Relaxed surfaces of YPt2Al2 (P4/nmm)

Miller indices refer to the conventional cell with roughly a = 4.2 Å, c = 10.5 Å. A slab's termination, or an adsorbate's site, needn't be the most stable one. Unless it was free, the lattice is the bulk crystal's, which may come from another functional.

A (001) slab (4 Al, 4 Pt and 2 Y atoms), relaxed in RPBE with the first 6 atoms held:
10
Lattice="4.1846 0 0 0 4.1846 0 0 0 24.7633" pbc="T T F"
Al 1.046 1.046 6.47
Pt 3.138 1.046 7.871
Pt 1.046 3.138 7.871
Al 3.138 3.138 9.249
Y 1.046 1.046 10.563
Pt 3.138 3.138 11.729
Al 3.138 1.046 13.196
Al 1.046 3.138 13.196
Pt 1.046 1.046 14.749
Y 3.138 3.138 15.561

A (001) slab with CO added as an adsorbate (8 Al, 1 C, 1 O, 8 Pt and 4 Y atoms), relaxed in RPBE with the first 12 atoms held:
22
Lattice="4.1846 4.1846 0 -4.1846 4.1846 0 0 0 24.7633" pbc="T T F"
Al 1.046 1.046 6.47
Al 1.046 5.231 6.47
Pt -1.046 1.046 7.871
Pt -3.138 3.138 7.871
Pt 1.046 3.138 7.871
Pt -1.046 5.231 7.871
Al -1.046 3.138 9.249
Al 3.138 3.138 9.249
Y 1.046 1.046 10.563
Y 1.046 5.231 10.563
Pt -1.046 3.138 11.729
Pt 3.138 3.138 11.729
Al -1.039 1.046 13.197
Al 1.045 3.131 13.166
Al -3.135 3.175 13.192
Al -1.081 5.229 13.203
Pt 1.033 5.251 14.635
Pt 1.035 1.082 14.815
Y -1.024 3.104 15.598
Y -1.013 7.299 15.615
C 0.924 2.076 16.65
O 1.954 2.226 17.372

A (001) slab with CO added as an adsorbate (8 Al, 1 C, 1 O, 8 Pt and 4 Y atoms), relaxed in RPBE with the first 12 atoms held:
22
Lattice="4.1846 4.1846 0 -4.1846 4.1846 0 0 0 24.7633" pbc="T T F"
Al 1.046 1.046 6.47
Al 1.046 5.231 6.47
Pt -1.046 1.046 7.871
Pt -3.138 3.138 7.871
Pt 1.046 3.138 7.871
Pt -1.046 5.231 7.871
Al -1.046 3.138 9.249
Al 3.138 3.138 9.249
Y 1.046 1.046 10.563
Y 1.046 5.231 10.563
Pt -1.046 3.138 11.729
Pt 3.138 3.138 11.729
Al -0.985 1.048 13.198
Al 1.057 3.11 13.201
Al -3.137 3.199 13.198
Al -1.075 5.241 13.201
Pt 1.069 5.253 14.622
Pt 1.079 1.079 14.924
Y -1.026 3.158 15.505
Y 3.191 3.191 15.587
C 1.496 1.496 16.744
O 2.165 2.165 17.546

A (001) slab with CO added as an adsorbate (8 Al, 1 C, 1 O, 8 Pt and 4 Y atoms), relaxed in RPBE with the first 12 atoms held:
22
Lattice="4.1846 4.1846 0 -4.1846 4.1846 0 0 0 24.7633" pbc="T T F"
Al 1.046 1.046 6.47
Al 1.046 5.231 6.47
Pt -1.046 1.046 7.871
Pt -3.138 3.138 7.871
Pt 1.046 3.138 7.871
Pt -1.046 5.231 7.871
Al -1.046 3.138 9.249
Al 3.138 3.138 9.249
Y 1.046 1.046 10.563
Y 1.046 5.231 10.563
Pt -1.046 3.138 11.729
Pt 3.138 3.138 11.729
Al -0.992 1.046 13.201
Al 1.047 3.083 13.201
Al -3.138 3.193 13.201
Al -1.1 5.231 13.2
Pt 1.045 5.231 14.626
Pt -3.137 5.231 15.018
Y -1.046 3.139 15.503
Y -1.046 7.322 15.503
C 1.04 1.046 16.915
O 1.034 1.046 18.112
